Relaxed structures from a DFT study of interstitial H in amorphous Ga-Zn oxide (Ga:Zn = 1:1)

They can include metastable forms and reference structures, such as a clean host or a free molecule. Learned potentials proposed many of the starting structures, and made any amorphous part.

A periodic cell (Ga36O90Zn36), relaxed in r2SCAN:
162
Lattice="12.6629 0 0 0 12.6629 0 0 0 12.6629" pbc="T T T"
Ga 1.303 5.137 0.064
Zn 3.941 6.525 0.12
O 12.047 12.014 0.072
O 6.628 1.588 0.323
Ga 0.538 10.578 0.304
Zn 7.708 12.457 0.303
Zn 2.347 0.419 0.445
O 9.284 0.925 0.504
O 3.626 1.889 0.464
Ga 3.578 9.873 0.54
O 2.268 11.144 0.561
Ga 12.322 7.814 0.955
Ga 10.909 0.389 1.15
O 11.976 1.912 1.238
O 7.966 3.919 1.318
O 0.507 4.143 1.446
Ga 7.094 5.671 1.411
O 8.863 6.346 1.378
Ga 9.698 4.648 1.583
Ga 7.741 9.55 1.626
O 6.387 8.25 1.679
O 0.395 9.374 1.685
O 7.192 11.288 1.744
Zn 6.884 2.506 2.124
O 4.011 6.482 2.095
O 1.542 0.66 2.214
O 11.56 6.77 2.226
Ga 3.881 2.217 2.258
O 5.191 3.485 2.303
O 3.753 9.322 2.251
Ga 0.76 2.394 2.435
O 9.296 9.185 2.601
O 10.494 12.19 2.717
Ga 4.922 7.968 2.76
O 4.376 0.509 2.885
O 2.493 3.101 3.03
O 10.618 4.196 3.035
Zn 12.364 5.16 2.966
Zn 9.901 7.314 3.039
Zn 1.86 9.338 2.967
Ga 4.543 5.019 3.107
O 6.358 5.713 3.11
Zn 6.128 12.22 3.105
O 7.365 1.188 3.477
Ga 10.135 10.534 3.529
Ga 2.689 12.619 3.467
Zn 9.141 0.425 3.847
O 2.521 10.857 4.031
O 0.11 2.518 4.182
O 8.807 6.546 4.372
O 1.393 8.165 4.417
Ga 7.495 5.36 4.553
O 4.88 8.254 4.599
O 11.528 10.075 4.616
O 5.93 11.048 4.615
Zn 10.106 3.316 4.678
O 8.09 3.631 4.652
O 3.693 5.24 4.704
O 0.698 5.304 4.721
O 8.853 11.298 4.657
Zn 1.748 3.551 4.815
Zn 4.249 10.168 4.807
Ga 7.02 2.2 5.067
Zn 2.332 6.595 5.08
O 2.4 0.594 5.165
O 10.314 1.362 5.247
O 11.158 7.272 5.187
Ga 12.458 8.571 5.174
Zn 12.392 1.067 5.272
O 5.303 2.661 5.253
Ga 7.442 10.595 5.59
Ga 11.96 5.711 5.849
Zn 1.815 11.449 5.803
Zn 3.885 1.523 5.878
Ga 6.065 7.747 5.948
O 7.643 8.761 5.894
O 6.482 5.941 5.998
Zn 9.23 7.518 5.974
Zn 4.492 4.287 6.194
O 10.805 4.327 6.155
O 0.115 12.175 6.323
O 7.751 1.055 6.351
O 2.73 3.134 6.434
Zn 11.396 10.738 6.517
O 3.323 10.467 6.663
Ga 9.565 0.729 6.829
O 2.506 7.083 6.97
O 12.481 9.109 6.997
O 4.771 0.406 7.237
O 7.023 11.162 7.318
O 9.971 11.661 7.315
Ga 6.578 0.256 7.574
O 5.319 8.235 7.586
Zn 3.291 8.727 7.57
Ga 10.049 4.929 7.741
Zn 6.981 4.979 7.711
O 11.912 6.124 7.651
O 9.205 6.619 7.7
O 8.526 3.882 7.828
O 5.248 4.17 7.908
Ga 1.874 3.035 8.041
Ga 3.91 11.622 7.984
Zn 0.619 0.088 8.124
O 0.342 2.042 8.089
Ga 12.157 7.838 8.326
Zn 6.54 9.605 8.436
O 9.837 1.339 8.576
Ga 2.276 6.331 8.599
O 1.502 4.669 8.681
O 2.457 12.418 8.763
O 6.69 1.351 9.037
Zn 5.214 2.616 8.98
Zn 8.277 2.453 9.086
Zn 5.329 6.913 9.146
Zn 11.433 2.315 9.202
Zn 10.262 11.858 9.206
Ga 8.629 7.271 9.339
O 8.088 8.992 9.348
O 5.033 10.851 9.27
O 3.139 2.571 9.395
O 10.825 4.321 9.432
O 7.051 6.058 9.399
O 2.814 8.976 9.444
O 0.792 7.085 9.543
O 10.881 8.376 9.473
O 12.156 12.187 9.531
Zn 12.612 5.196 9.71
O 3.71 6.085 9.695
Ga 2.827 0.903 10.14
Zn 3.494 4.331 10.513
O 5.701 8.295 10.509
Ga 4.183 9.261 10.562
O 8.259 3.538 10.85
O 10.108 10.843 10.809
Ga 5.558 11.788 10.821
O 4.531 0.648 10.885
O 5.297 3.457 10.901
Ga 9.732 4.671 10.902
Zn 6.663 4.874 10.925
O 9.257 6.426 10.906
Ga 11.28 9.425 10.912
Zn 8.32 10.146 10.885
Zn 1.572 8.157 11.019
Ga 12.423 0.274 11.14
O 11.491 1.873 11.125
O 7.298 11.774 11.199
O 0.413 9.736 11.335
O 1.528 0.777 11.391
O 0.314 4.274 11.42
O 4.699 10.544 11.908
Ga 5.106 2.04 12.063
O 3.341 8.326 12.145
Zn 6.418 7.986 12.226
O 3.051 4.923 12.303
Zn 8.421 2.464 12.443
Ga 11.972 3.111 12.463
O 6.156 6.01 12.53
Zn 9.383 7.509 12.533
O 11 8.465 12.508
O 8.077 8.996 12.508
O 10.399 4.169 12.582
O 0.94 6.936 12.65
